Relaxed structures from a DFT study of Ce in place of Al at the 180° domain wall on (11-20) in wurtzite AlN

They can include metastable forms and reference structures, such as a clean host or a free molecule. Learned potentials proposed many of the starting structures, and made any amorphous part.

The defect with the wall at one place (Al119CeN120, charge +1), relaxed in r2SCAN+rVV10:
240
Lattice="9.9454 0 0 0 10.7515 0 -0.0003 2.6871 23.3518" pbc="T T T"
N 2.791 2.965 0.823
Al 4.706 2.977 0.831
N 7.762 2.969 0.828
Al 9.676 2.979 0.842
N 0.306 4.739 0.82
Al 2.221 4.728 0.827
N 5.276 4.74 0.819
Al 7.19 4.73 0.829
N 2.792 8.34 0.82
N 7.764 8.343 0.822
Al 4.706 8.353 0.828
Al 9.678 8.353 0.832
N 0.307 10.113 0.827
Al 2.221 10.102 0.831
N 5.277 10.115 0.821
Al 7.191 10.104 0.831
Al 4.692 0.271 2.348
Al 9.665 0.271 2.349
Al 2.207 2.058 2.348
N 2.803 5.65 2.348
Al 4.692 5.648 2.345
Al 9.665 5.648 2.343
N 7.775 5.651 2.348
Al 2.206 7.433 2.346
N 5.289 7.431 2.35
Al 7.178 7.435 2.346
N 2.803 0.274 2.351
N 7.775 0.275 2.351
N 0.318 2.054 2.355
N 5.288 2.055 2.352
Al 7.177 2.058 2.35
N 0.317 7.431 2.351
N 2.799 2.957 3.898
Al 4.695 2.958 3.897
N 7.771 2.957 3.899
Al 9.668 2.958 3.897
N 0.312 4.748 3.891
Al 2.209 4.747 3.893
N 5.285 4.748 3.895
Al 7.181 4.747 3.893
N 2.799 8.332 3.897
Al 4.695 8.334 3.896
N 7.771 8.333 3.897
Al 9.668 8.334 3.896
N 0.312 10.123 3.898
Al 2.209 10.122 3.897
N 5.285 10.124 3.898
Al 7.181 10.123 3.897
N 0.317 2.054 5.442
Al 2.206 2.056 5.446
N 5.289 2.055 5.445
Al 7.178 2.058 5.446
Al 4.692 5.648 5.442
Al 9.665 5.647 5.435
N 2.805 5.65 5.44
N 7.775 5.651 5.44
N 0.316 7.431 5.444
Al 2.206 7.434 5.446
N 5.289 7.432 5.446
Al 7.178 7.435 5.445
N 2.803 11.024 5.446
Al 4.692 11.022 5.447
N 7.775 11.026 5.446
Al 9.665 11.022 5.445
N 2.792 2.962 6.975
Al 4.706 2.975 6.965
N 7.762 2.969 6.972
Al 9.677 2.977 6.956
N 0.313 4.736 6.952
Al 2.227 4.724 6.956
N 5.272 4.739 6.97
Al 7.187 4.729 6.956
N 2.791 8.34 6.976
N 7.763 8.343 6.972
Al 4.705 8.354 6.965
Al 9.676 8.355 6.96
N 0.307 10.113 6.97
Al 2.221 10.102 6.964
N 5.276 10.116 6.976
Al 7.19 10.105 6.964
Al 2.893 2.036 8.601
Al 7.864 2.04 8.597
N 9.778 2.044 8.588
N 4.807 2.051 8.606
Al 0.409 5.67 8.562
N 2.322 5.654 8.597
Al 5.375 5.667 8.594
N 7.286 5.658 8.59
Al 2.894 7.417 8.604
N 4.806 7.43 8.606
Al 7.861 7.418 8.598
N 9.778 7.427 8.6
Al 0.405 11.035 8.595
N 2.32 11.025 8.606
Al 5.379 11.041 8.604
N 7.293 11.03 8.603
Al 0.42 2.956 10.094
N 2.31 2.961 10.132
Al 5.394 2.961 10.122
N 7.285 2.965 10.131
Al 2.909 4.743 10.111
N 4.794 4.746 10.129
Al 7.881 4.748 10.095
N 9.769 4.741 10.066
Al 0.423 8.332 10.115
N 2.31 8.332 10.141
Al 5.395 8.337 10.122
N 7.287 8.336 10.132
Al 2.911 10.119 10.123
N 4.798 10.119 10.136
Al 7.877 10.121 10.119
N 9.769 10.107 10.125
N 9.776 2.032 11.635
Al 0.423 5.633 11.582
N 7.283 5.661 11.648
Al 0.428 11.021 11.647
Al 7.88 2.049 11.664
Al 2.909 2.059 11.672
N 4.8 2.062 11.682
N 2.322 5.637 11.697
Al 5.402 5.659 11.653
Al 2.905 7.439 11.686
N 4.798 7.442 11.688
Al 7.882 7.444 11.675
N 9.789 7.432 11.704
N 2.322 11.019 11.684
Al 5.389 11.022 11.678
N 7.283 11.02 11.675
N 9.684 4.621 13.003
Al 0.423 2.887 13.171
Al 5.403 2.926 13.234
N 7.284 2.919 13.235
N 2.324 2.972 13.24
Al 3.012 4.732 13.203
N 4.895 4.743 13.226
Al 7.804 4.709 13.161
Al 0.424 8.427 13.206
Al 5.404 8.356 13.215
N 7.285 8.359 13.212
Al 2.91 10.142 13.241
N 4.802 10.137 13.243
Al 7.88 10.15 13.227
N 9.779 10.192 13.22
N 2.324 8.332 13.257
Al 2.906 2.068 14.799
N 4.801 2.064 14.799
Al 7.883 2.061 14.799
N 9.79 2.104 14.799
Ce 0.366 5.641 14.798
N 2.588 5.646 14.799
Al 5.428 5.647 14.799
N 7.414 5.646 14.799
Al 3.012 7.483 14.799
N 4.896 7.462 14.799
Al 7.808 7.529 14.799
N 9.688 7.713 14.799
Al 0.42 11.044 14.799
N 2.315 11.03 14.799
Al 5.397 11.021 14.799
N 7.299 11.02 14.799
N 2.325 8.332 16.341
Al 0.424 2.887 16.426
Al 5.404 2.926 16.363
N 7.285 2.918 16.363
N 2.324 2.971 16.358
Al 3.013 4.732 16.394
N 4.896 4.743 16.372
Al 7.805 4.709 16.436
Al 0.425 8.428 16.392
Al 5.405 8.356 16.383
N 7.286 8.359 16.386
Al 2.91 10.141 16.357
N 4.803 10.137 16.355
Al 7.881 10.15 16.37
N 9.78 10.192 16.378
N 9.685 4.622 16.594
N 4.801 2.061 17.916
N 2.324 5.638 17.899
Al 5.403 5.658 17.947
N 7.284 5.661 17.949
Al 2.906 7.44 17.913
N 4.799 7.441 17.91
Al 7.882 7.445 17.924
N 9.79 7.432 17.893
N 2.323 11.02 17.913
Al 5.389 11.021 17.922
N 7.284 11.02 17.922
Al 2.909 12.811 17.928
Al 7.88 12.801 17.936
Al 0.424 5.633 18.016
Al 0.429 11.019 17.953
N 9.777 12.783 17.962
Al 0.419 2.954 19.498
N 2.316 2.957 19.468
Al 5.393 2.959 19.472
N 7.29 2.96 19.469
Al 2.908 4.745 19.48
Al 7.88 4.749 19.497
N 9.777 4.745 19.533
N 4.8 4.75 19.471
Al 0.422 8.329 19.478
N 2.316 8.328 19.459
Al 5.394 8.334 19.471
N 7.293 8.33 19.469
Al 2.91 10.121 19.471
N 4.804 10.123 19.465
Al 7.876 10.122 19.475
N 9.775 10.111 19.476
Al 5.392 5.648 21.034
N 2.314 5.65 21.019
N 7.28 5.651 21.03
Al 2.91 7.434 21.024
N 4.798 7.433 21.012
Al 7.879 7.433 21.031
N 9.77 7.43 21.017
Al 0.421 11.018 21.033
N 2.311 11.022 21.011
Al 5.394 11.023 21.024
N 7.283 11.024 21.015
Al 2.908 12.807 21.028
N 4.798 12.808 21.013
Al 7.879 12.808 21.031
N 9.768 12.801 21.03
Al 0.426 5.65 21.066
N 2.32 2.963 22.545
Al 5.378 2.976 22.544
N 7.292 2.966 22.547
Al 2.895 4.724 22.548
N 4.806 4.737 22.547
N 2.32 8.341 22.541
N 7.293 8.343 22.545
Al 0.406 8.354 22.546
Al 5.379 8.354 22.543
Al 2.893 10.103 22.543
N 4.807 10.116 22.542
Al 7.864 10.104 22.546
N 9.779 10.113 22.549
Al 0.405 2.974 22.554
Al 7.864 4.727 22.555
N 9.779 4.735 22.567

The defect with the wall at one place (Al119CeN120, charge +1), relaxed in r2SCAN+rVV10:
240
Lattice="9.9454 0 0 0 10.7515 0 -0.0003 2.6871 23.3518" pbc="T T T"
N 2.808 2.966 0.809
Al 4.721 2.978 0.81
N 7.78 2.962 0.812
Al 9.696 2.972 0.801
N 0.322 4.732 0.794
Al 2.236 4.728 0.803
N 5.293 4.74 0.811
Al 7.207 4.724 0.807
N 2.814 8.347 0.796
N 7.778 8.343 0.803
Al 4.725 8.355 0.8
Al 9.691 8.358 0.767
N 0.322 10.116 0.806
Al 2.239 10.106 0.803
N 5.293 10.118 0.812
Al 7.206 10.105 0.809
N 2.813 0.273 2.337
Al 4.705 0.274 2.328
N 7.79 0.269 2.347
Al 9.677 0.268 2.32
N 0.331 2.044 2.331
Al 2.223 2.058 2.325
N 5.302 2.056 2.341
Al 7.189 2.056 2.328
Al 4.706 5.649 2.327
N 7.79 5.65 2.338
Al 9.68 5.645 2.3
N 2.815 5.653 2.337
N 0.331 7.43 2.272
Al 2.219 7.436 2.301
N 5.306 7.435 2.334
Al 7.191 7.431 2.317
N 0.324 4.721 3.841
Al 9.677 8.322 3.788
N 2.817 2.957 3.881
Al 4.711 2.959 3.883
N 7.778 2.956 3.89
Al 9.672 2.958 3.853
Al 2.22 4.738 3.869
Al 7.191 4.747 3.878
N 5.3 4.751 3.888
N 2.817 8.349 3.854
Al 4.698 8.348 3.858
N 7.778 8.326 3.903
N 0.31 10.121 3.91
Al 2.218 10.133 3.881
N 5.302 10.131 3.894
Al 7.195 10.128 3.892
N 0.415 7.31 5.209
N 0.321 2.129 5.426
Al 2.22 2.087 5.433
N 5.298 2.074 5.449
Al 7.19 2.078 5.446
N 2.816 5.607 5.441
Al 4.697 5.614 5.44
Al 9.677 5.576 5.377
N 7.776 5.66 5.445
Al 2.295 7.398 5.367
N 5.204 7.431 5.431
Al 7.088 7.42 5.408
N 2.815 11.047 5.417
Al 4.696 11.045 5.42
Al 9.676 11.116 5.412
N 7.776 11.02 5.463
N 2.801 2.957 7.005
Al 4.703 2.958 7.005
N 7.785 2.967 7.005
Al 9.68 2.981 7.005
Al 2.217 4.749 7.005
N 0.309 4.793 7.005
N 5.299 4.752 7.005
Al 7.194 4.757 7.005
N 2.686 8.334 7.005
Al 4.672 8.336 7.005
N 7.51 8.335 7.005
Ce 9.731 8.33 7.004
Al 2.292 10.217 7.005
N 5.204 10.151 7.005
Al 7.087 10.172 7.005
N 0.412 10.401 7.005
N 7.775 11.02 8.547
N 0.32 2.129 8.584
Al 2.219 2.087 8.576
N 5.297 2.074 8.561
Al 7.19 2.078 8.563
N 2.815 5.607 8.568
Al 4.696 5.614 8.569
Al 9.676 5.576 8.632
N 7.776 5.66 8.564
Al 2.295 7.397 8.641
N 5.203 7.431 8.578
Al 7.087 7.42 8.6
N 2.814 11.047 8.592
Al 4.695 11.045 8.588
Al 9.675 11.116 8.597
N 0.415 7.31 8.8
N 2.816 2.957 10.128
Al 4.71 2.958 10.128
N 7.777 2.956 10.119
Al 2.22 4.738 10.142
N 5.299 4.75 10.121
Al 7.19 4.748 10.133
N 7.776 8.326 10.105
N 0.309 10.12 10.099
Al 2.217 10.133 10.13
N 5.301 10.13 10.115
Al 7.194 10.129 10.119
Al 9.671 2.956 10.159
N 0.323 4.72 10.168
N 2.816 8.35 10.155
Al 4.697 8.347 10.152
Al 9.676 8.321 10.222
N 0.325 2.048 11.682
Al 2.224 2.058 11.68
N 5.296 2.06 11.671
Al 7.19 2.058 11.677
N 2.81 5.649 11.675
Al 4.707 5.647 11.678
N 7.784 5.646 11.673
Al 9.681 5.643 11.704
N 0.323 7.434 11.738
Al 2.22 7.438 11.703
N 5.3 7.439 11.677
Al 7.192 7.433 11.686
N 2.807 11.019 11.675
Al 4.706 11.023 11.677
N 7.784 11.016 11.665
Al 9.678 11.017 11.684
N 2.817 2.961 13.221
Al 4.706 2.96 13.23
N 7.789 2.959 13.217
Al 9.679 2.955 13.239
N 0.332 4.737 13.236
Al 2.221 4.745 13.237
N 5.302 4.745 13.219
Al 7.191 4.744 13.233
N 2.82 8.339 13.236
Al 4.707 8.337 13.24
N 7.786 8.339 13.225
N 0.33 10.118 13.223
Al 2.221 10.121 13.236
N 5.302 10.121 13.218
Al 7.19 10.123 13.23
Al 9.673 8.338 13.272
Al 7.207 2.04 14.749
N 5.293 2.053 14.748
Al 4.721 11.043 14.749
N 7.78 11.029 14.747
Al 2.235 2.041 14.751
N 0.321 2.05 14.755
N 2.808 5.654 14.753
Al 4.721 5.664 14.75
N 7.78 5.652 14.751
Al 9.695 5.662 14.76
N 0.32 7.424 14.773
Al 2.236 7.415 14.761
N 5.294 7.426 14.753
Al 7.205 7.413 14.754
N 2.807 11.031 14.751
Al 9.694 11.043 14.752
Al 0.422 2.977 16.389
N 2.337 2.967 16.379
Al 5.394 2.977 16.386
N 7.308 2.964 16.378
Al 2.909 4.728 16.389
N 4.824 4.739 16.379
Al 7.879 4.726 16.389
N 9.793 4.737 16.385
N 2.338 8.344 16.386
N 7.309 8.341 16.38
Al 0.424 8.354 16.399
Al 5.394 8.353 16.389
Al 2.91 10.105 16.387
N 4.824 10.116 16.376
Al 7.879 10.103 16.385
N 9.794 10.115 16.378
Al 0.435 5.647 17.907
Al 5.408 5.647 17.905
N 7.297 5.649 17.909
N 2.325 5.65 17.909
Al 2.923 7.434 17.908
N 4.812 7.431 17.909
Al 7.893 7.433 17.906
N 9.782 7.43 17.913
Al 0.435 11.024 17.901
N 2.325 11.027 17.906
Al 5.408 11.023 17.902
N 7.297 11.025 17.905
Al 2.922 12.81 17.904
N 4.811 12.807 17.907
Al 7.894 12.809 17.904
N 9.783 12.806 17.908
N 9.788 10.123 19.448
Al 0.432 2.958 19.453
N 2.329 2.957 19.455
Al 5.405 2.958 19.454
N 7.301 2.956 19.455
Al 2.918 4.747 19.455
N 4.815 4.748 19.456
Al 7.891 4.746 19.455
N 9.788 4.747 19.456
Al 0.432 8.333 19.455
N 2.329 8.333 19.457
Al 5.405 8.334 19.455
N 7.301 8.332 19.456
Al 2.919 10.123 19.451
N 4.815 10.124 19.452
Al 7.891 10.122 19.451
Al 0.435 5.646 21.003
Al 5.407 5.646 21.005
N 7.297 5.648 21.003
N 2.325 5.65 21.003
Al 2.922 7.434 21.004
N 4.811 7.43 21.003
Al 7.894 7.432 21.003
N 9.783 7.429 21
Al 0.435 11.023 20.993
N 2.325 11.026 20.998
Al 5.407 11.023 21
N 7.295 11.026 20.997
Al 2.922 12.81 21.003
N 4.811 12.807 21.003
Al 7.894 12.809 21.003
N 9.784 12.806 21.002
Al 0.423 2.979 22.518
N 2.337 2.967 22.53
Al 5.394 2.978 22.523
N 7.309 2.964 22.534
Al 2.91 4.729 22.522
N 4.824 4.74 22.534
Al 7.879 4.726 22.522
N 9.793 4.737 22.528
N 2.338 8.344 22.53
N 7.308 8.337 22.532
Al 0.423 8.352 22.514
Al 5.394 8.35 22.522
Al 2.913 10.104 22.514
N 4.828 10.114 22.528
Al 7.873 10.1 22.513
N 9.787 10.111 22.509

The defect with the wall at one place (Al119CeN120, charge +1), relaxed in r2SCAN+rVV10:
240
Lattice="9.9454 0 0 0 10.7515 0 -0.0003 2.6871 23.3518" pbc="T T T"
N 2.795 2.965 0.815
Al 4.709 2.977 0.819
N 7.767 2.966 0.815
Al 9.681 2.977 0.818
N 0.309 4.737 0.816
Al 2.223 4.727 0.819
N 5.281 4.738 0.816
Al 7.195 4.727 0.82
N 2.795 8.341 0.816
N 7.767 8.342 0.817
Al 4.709 8.352 0.82
Al 9.681 8.352 0.82
N 0.309 10.113 0.808
Al 2.223 10.103 0.815
N 5.28 10.114 0.812
Al 7.194 10.103 0.816
N 2.807 0.274 2.34
Al 4.696 0.271 2.333
N 7.778 0.275 2.338
Al 9.668 0.271 2.324
N 0.32 2.055 2.342
Al 2.21 2.057 2.335
N 5.292 2.055 2.345
Al 7.181 2.058 2.336
N 2.806 5.648 2.344
Al 4.696 5.646 2.337
N 7.779 5.649 2.345
Al 9.668 5.646 2.335
N 0.321 7.428 2.341
Al 2.21 7.432 2.336
N 5.292 7.43 2.345
Al 7.181 7.432 2.337
N 2.802 2.955 3.892
Al 4.699 2.958 3.888
N 7.774 2.957 3.892
Al 9.67 2.958 3.883
N 0.315 4.746 3.889
Al 2.211 4.745 3.886
N 5.288 4.748 3.893
Al 7.185 4.747 3.887
N 2.802 8.33 3.892
Al 4.698 8.332 3.887
N 7.774 8.331 3.891
Al 9.671 8.33 3.879
N 0.316 10.12 3.87
Al 2.212 10.12 3.879
N 5.288 10.122 3.886
Al 7.183 10.121 3.877
N 0.318 2.052 5.436
Al 2.208 2.055 5.434
N 5.292 2.057 5.444
Al 7.182 2.06 5.437
N 2.807 5.646 5.439
Al 4.696 5.644 5.438
N 7.777 5.648 5.443
Al 9.668 5.642 5.435
N 0.318 7.425 5.429
Al 2.207 7.429 5.435
N 5.293 7.429 5.441
Al 7.182 7.433 5.436
N 2.811 11.026 5.431
Al 4.696 11.024 5.427
N 7.777 11.027 5.427
Al 9.666 11.022 5.402
Al 9.678 8.355 6.937
N 0.33 10.11 6.905
Al 2.24 10.095 6.941
Al 7.183 10.108 6.938
N 2.784 2.954 6.975
Al 4.698 2.973 6.96
N 7.774 2.965 6.97
Al 9.683 2.973 6.952
N 0.317 4.726 6.959
Al 2.231 4.722 6.954
N 5.272 4.734 6.973
Al 7.188 4.726 6.959
N 2.794 8.333 6.97
Al 4.708 8.348 6.957
N 7.763 8.351 6.967
N 5.267 10.115 6.962
Al 0.395 11.032 8.5
Al 2.884 2.04 8.608
N 4.793 2.056 8.611
Al 7.865 2.054 8.6
N 9.789 2.051 8.624
N 2.328 5.646 8.6
Al 0.416 5.66 8.569
Al 5.374 5.663 8.6
N 7.284 5.653 8.595
Al 2.897 7.41 8.595
N 4.803 7.426 8.601
Al 7.868 7.406 8.584
N 9.782 7.395 8.551
N 2.315 11.017 8.613
Al 5.385 11.056 8.576
N 7.278 11.054 8.568
N 9.669 9.991 9.886
Al 5.401 2.982 10.11
N 7.276 2.988 10.111
Al 0.422 3.052 10.1
Al 2.909 4.76 10.134
N 4.795 4.756 10.143
Al 7.88 4.772 10.122
N 9.771 4.81 10.12
Al 0.422 8.267 10.06
N 2.315 8.349 10.136
Al 5.402 8.303 10.127
N 7.276 8.298 10.131
Al 3.008 10.104 10.092
N 4.884 10.114 10.123
Al 7.803 10.083 10.05
N 2.314 2.957 10.156
Al 3.009 2.106 11.697
N 4.893 2.086 11.696
Al 7.804 2.152 11.697
N 9.685 2.333 11.696
Al 5.394 5.646 11.697
N 7.297 5.645 11.695
Al 0.417 5.669 11.696
N 2.312 5.653 11.694
Al 2.903 7.443 11.696
N 4.798 7.44 11.695
Al 7.88 7.438 11.695
N 9.788 7.482 11.692
Ce 0.364 11.014 11.685
N 2.583 11.02 11.694
Al 5.423 11.022 11.695
N 7.41 11.02 11.692
N 2.323 2.956 13.237
Al 5.402 2.98 13.279
N 7.284 2.983 13.282
Al 0.422 3.05 13.287
Al 2.908 4.766 13.253
N 4.801 4.761 13.252
Al 7.879 4.774 13.266
N 9.778 4.816 13.273
Al 0.422 8.264 13.32
N 2.322 8.347 13.254
Al 5.402 8.302 13.259
N 7.283 8.295 13.258
Al 3.01 10.107 13.29
N 4.893 10.118 13.268
Al 7.804 10.086 13.329
N 9.685 10.001 13.485
Al 2.905 2.064 14.809
N 4.798 2.066 14.806
Al 7.882 2.069 14.82
N 9.789 2.057 14.789
Al 0.428 5.644 14.848
N 2.322 5.644 14.809
Al 5.388 5.646 14.818
N 7.283 5.644 14.819
Al 2.909 7.435 14.823
N 4.8 7.437 14.812
Al 7.879 7.426 14.831
N 2.323 11.014 14.795
Al 5.402 11.034 14.842
N 7.283 11.037 14.844
N 9.776 7.408 14.857
Al 0.424 11.01 14.909
Al 0.421 2.953 16.376
N 2.315 2.953 16.354
Al 5.394 2.958 16.369
N 7.293 2.955 16.364
Al 2.909 4.746 16.368
N 4.803 4.746 16.36
Al 7.876 4.747 16.372
N 9.775 4.735 16.371
Al 0.418 8.329 16.395
N 2.315 8.334 16.363
Al 5.392 8.334 16.369
N 7.29 8.336 16.364
Al 2.908 10.121 16.377
N 4.799 10.125 16.366
Al 7.88 10.125 16.393
N 9.776 10.121 16.425
Al 2.907 2.062 17.917
N 4.803 2.061 17.91
Al 0.418 5.639 17.926
N 2.316 5.643 17.909
Al 5.391 5.644 17.918
N 7.288 5.645 17.913
Al 2.906 7.434 17.92
N 4.802 7.436 17.91
Al 7.876 7.435 17.924
N 9.773 7.428 17.927
N 2.318 11.023 17.916
Al 5.389 11.021 17.926
N 7.284 11.023 17.926
Al 7.876 12.811 17.923
N 9.775 12.809 17.915
Al 0.423 11.022 17.957
Al 0.419 2.958 19.468
N 2.316 2.957 19.459
Al 5.392 2.958 19.464
N 7.288 2.957 19.464
Al 2.906 4.747 19.464
N 4.802 4.748 19.461
Al 7.877 4.747 19.467
N 9.774 4.745 19.467
Al 0.418 8.33 19.475
N 2.316 8.332 19.463
Al 5.391 8.332 19.466
N 7.287 8.332 19.465
Al 2.907 10.121 19.47
N 4.801 10.122 19.466
Al 7.877 10.122 19.476
N 9.774 10.12 19.484
Al 0.422 5.646 21.02
N 2.311 5.648 21.008
Al 5.394 5.646 21.017
N 7.284 5.649 21.01
Al 2.909 7.432 21.018
N 4.797 7.43 21.009
Al 7.88 7.432 21.02
N 9.77 7.428 21.016
Al 0.423 11.022 21.03
N 2.312 11.025 21.012
Al 5.394 11.023 21.02
N 7.283 11.025 21.016
Al 2.909 12.809 21.016
N 4.798 12.807 21.007
Al 7.88 12.809 21.018
N 9.771 12.806 21.009
Al 0.409 2.977 22.532
N 2.323 2.966 22.535
Al 5.38 2.977 22.532
N 7.294 2.966 22.537
Al 2.895 4.727 22.534
N 4.809 4.738 22.538
Al 7.867 4.727 22.535
N 9.781 4.737 22.539
N 2.323 8.34 22.539
N 7.294 8.341 22.54
Al 0.408 8.351 22.538
Al 5.38 8.351 22.535
Al 2.896 10.102 22.536
N 4.809 10.113 22.54
Al 7.866 10.102 22.538
N 9.781 10.112 22.544

The defect with the wall at one place (Al119CeN120, charge +1), relaxed in r2SCAN+rVV10:
240
Lattice="9.9454 0 0 0 10.7515 0 -0.0003 2.6871 23.3518" pbc="T T T"
N 2.794 2.965 0.815
Al 4.708 2.977 0.818
N 7.766 2.967 0.813
Al 9.681 2.977 0.819
N 0.309 4.737 0.816
Al 2.223 4.727 0.82
N 5.279 4.739 0.815
Al 7.194 4.728 0.819
N 2.794 8.341 0.815
N 7.766 8.342 0.816
Al 4.708 8.352 0.819
Al 9.68 8.352 0.82
N 0.308 10.113 0.809
Al 2.222 10.103 0.816
N 5.279 10.114 0.811
Al 7.193 10.103 0.814
N 2.805 0.274 2.341
Al 4.693 0.272 2.33
N 7.777 0.275 2.335
Al 9.667 0.272 2.324
N 0.318 2.055 2.344
Al 2.208 2.057 2.336
N 5.291 2.056 2.343
Al 7.18 2.058 2.332
N 2.805 5.648 2.345
Al 4.694 5.647 2.336
N 7.778 5.649 2.342
Al 9.667 5.646 2.334
N 0.319 7.428 2.341
Al 2.208 7.432 2.335
N 5.291 7.43 2.343
Al 7.18 7.432 2.334
N 2.799 2.956 3.893
Al 4.696 2.958 3.887
N 7.772 2.958 3.887
Al 9.669 2.958 3.886
N 0.315 4.746 3.888
Al 2.211 4.747 3.889
N 5.286 4.748 3.891
Al 7.183 4.748 3.885
N 2.801 8.331 3.89
Al 4.698 8.332 3.886
N 7.773 8.334 3.888
Al 9.67 8.33 3.881
N 0.316 10.119 3.871
Al 2.212 10.121 3.884
N 5.286 10.123 3.883
Al 7.181 10.123 3.874
N 0.311 2.058 5.441
Al 2.208 2.058 5.434
N 5.284 2.061 5.442
Al 7.181 2.062 5.426
N 2.799 5.641 5.446
Al 4.696 5.645 5.432
N 7.774 5.645 5.438
Al 9.671 5.641 5.427
N 0.313 7.432 5.433
Al 2.209 7.433 5.43
N 5.289 7.434 5.439
Al 7.186 7.435 5.428
N 2.798 11.021 5.439
Al 4.691 11.023 5.419
N 7.773 11.023 5.422
Al 9.67 11.021 5.398
N 0.323 10.123 6.942
Al 7.163 10.12 6.949
N 2.792 2.95 7.001
Al 4.682 2.963 6.983
N 7.78 2.965 6.98
Al 9.668 2.954 6.986
N 0.318 4.73 6.983
Al 2.207 4.74 6.991
N 5.287 4.743 6.989
Al 7.176 4.747 6.978
N 2.806 8.338 6.984
Al 4.692 8.333 6.979
N 7.778 8.342 6.989
Al 9.671 8.337 6.973
Al 2.215 10.122 6.987
N 5.283 10.118 6.968
Al 9.612 11.037 8.406
Al 2.232 2.021 8.528
N 5.265 2.074 8.522
Al 7.174 2.071 8.494
N 2.796 5.643 8.525
Al 4.706 5.66 8.51
N 7.761 5.655 8.506
Al 9.673 5.67 8.477
N 0.337 7.402 8.475
Al 2.244 7.408 8.496
N 5.267 7.427 8.516
Al 7.183 7.409 8.496
N 2.824 11.012 8.535
Al 4.75 11.051 8.488
N 7.706 11.053 8.479
N 0.299 2.035 8.552
N 9.676 9.97 9.925
Al 5.391 3.008 10.142
N 7.289 3.001 10.126
Al 0.411 3.077 10.124
N 9.791 4.819 10.138
Al 0.403 8.27 10.101
Al 3.024 10.068 10.136
N 4.927 10.115 10.131
Al 7.768 10.071 10.072
N 2.325 2.959 10.172
Al 2.896 4.742 10.165
N 4.806 4.758 10.166
Al 7.872 4.761 10.151
N 2.327 8.347 10.157
Al 5.393 8.315 10.161
N 7.286 8.296 10.157
Al 3.012 2.099 11.691
N 4.889 2.083 11.697
Al 7.807 2.155 11.691
N 9.68 2.34 11.696
Al 5.398 5.649 11.697
N 7.294 5.649 11.7
Al 0.423 5.669 11.7
N 2.31 5.653 11.701
Al 2.905 7.436 11.696
N 4.793 7.436 11.701
Al 7.885 7.435 11.697
N 9.784 7.47 11.705
Ce 0.364 11.024 11.672
N 2.584 11.016 11.694
Al 5.434 11.027 11.694
N 7.408 11.029 11.693
N 2.324 2.952 13.236
Al 5.402 2.98 13.281
N 7.283 2.982 13.281
Al 0.424 3.05 13.289
Al 2.91 4.761 13.257
N 4.802 4.761 13.254
Al 7.88 4.772 13.27
N 9.779 4.814 13.277
Al 0.425 8.267 13.325
N 2.324 8.343 13.257
Al 5.403 8.304 13.264
N 7.284 8.296 13.26
Al 3.009 10.104 13.293
N 4.894 10.119 13.266
Al 7.81 10.086 13.329
N 9.69 10.002 13.479
Al 2.905 2.062 14.809
N 4.799 2.064 14.806
Al 7.882 2.068 14.819
N 9.79 2.056 14.789
Al 0.428 5.644 14.85
N 2.323 5.642 14.811
Al 5.389 5.645 14.82
N 7.284 5.644 14.82
Al 2.91 7.433 14.825
N 4.801 7.437 14.813
Al 7.88 7.426 14.832
N 2.324 11.012 14.797
Al 5.403 11.033 14.841
N 7.285 11.036 14.843
N 9.777 7.408 14.859
Al 0.424 11.008 14.906
Al 0.421 2.952 16.376
N 2.316 2.952 16.355
Al 5.394 2.957 16.369
N 7.293 2.955 16.364
Al 2.91 4.744 16.37
N 4.804 4.745 16.362
Al 7.876 4.746 16.373
N 9.775 4.734 16.373
Al 0.419 8.329 16.396
N 2.316 8.333 16.364
Al 5.393 8.333 16.37
N 7.29 8.336 16.366
Al 2.908 10.12 16.378
N 4.8 10.125 16.366
Al 7.881 10.125 16.393
N 9.777 10.12 16.424
Al 2.908 2.061 17.918
N 4.803 2.06 17.91
Al 0.418 5.639 17.927
N 2.316 5.642 17.91
Al 5.392 5.644 17.919
N 7.288 5.645 17.913
Al 2.906 7.433 17.922
N 4.803 7.435 17.911
Al 7.877 7.434 17.924
N 9.774 7.428 17.928
N 2.319 11.022 17.916
Al 5.39 11.021 17.926
N 7.285 11.022 17.926
Al 7.877 12.811 17.923
N 9.775 12.808 17.915
Al 0.424 11.022 17.957
Al 0.419 2.958 19.468
N 2.316 2.956 19.46
Al 5.392 2.958 19.464
N 7.288 2.957 19.463
Al 2.906 4.747 19.465
N 4.802 4.748 19.461
Al 7.877 4.747 19.467
N 9.774 4.745 19.468
Al 0.419 8.33 19.476
N 2.316 8.331 19.463
Al 5.391 8.332 19.466
N 7.287 8.332 19.465
Al 2.907 10.121 19.47
N 4.801 10.122 19.466
Al 7.877 10.122 19.475
N 9.774 10.12 19.484
Al 0.422 5.646 21.021
N 2.311 5.648 21.009
Al 5.394 5.646 21.017
N 7.283 5.649 21.01
Al 2.908 7.432 21.019
N 4.797 7.43 21.009
Al 7.88 7.432 21.02
N 9.769 7.428 21.016
Al 0.422 11.022 21.03
N 2.312 11.024 21.012
Al 5.394 11.023 21.02
N 7.282 11.025 21.015
Al 2.909 12.808 21.016
N 4.797 12.806 21.007
Al 7.88 12.808 21.018
N 9.77 12.805 21.009
Al 0.409 2.977 22.532
N 2.323 2.965 22.536
Al 5.38 2.977 22.531
N 7.294 2.966 22.536
Al 2.894 4.727 22.534
N 4.808 4.739 22.538
Al 7.867 4.727 22.534
N 9.781 4.737 22.54
N 2.322 8.34 22.54
N 7.294 8.341 22.539
Al 0.408 8.351 22.538
Al 5.38 8.352 22.535
Al 2.895 10.102 22.536
N 4.808 10.113 22.539
Al 7.866 10.102 22.537
N 9.781 10.111 22.544
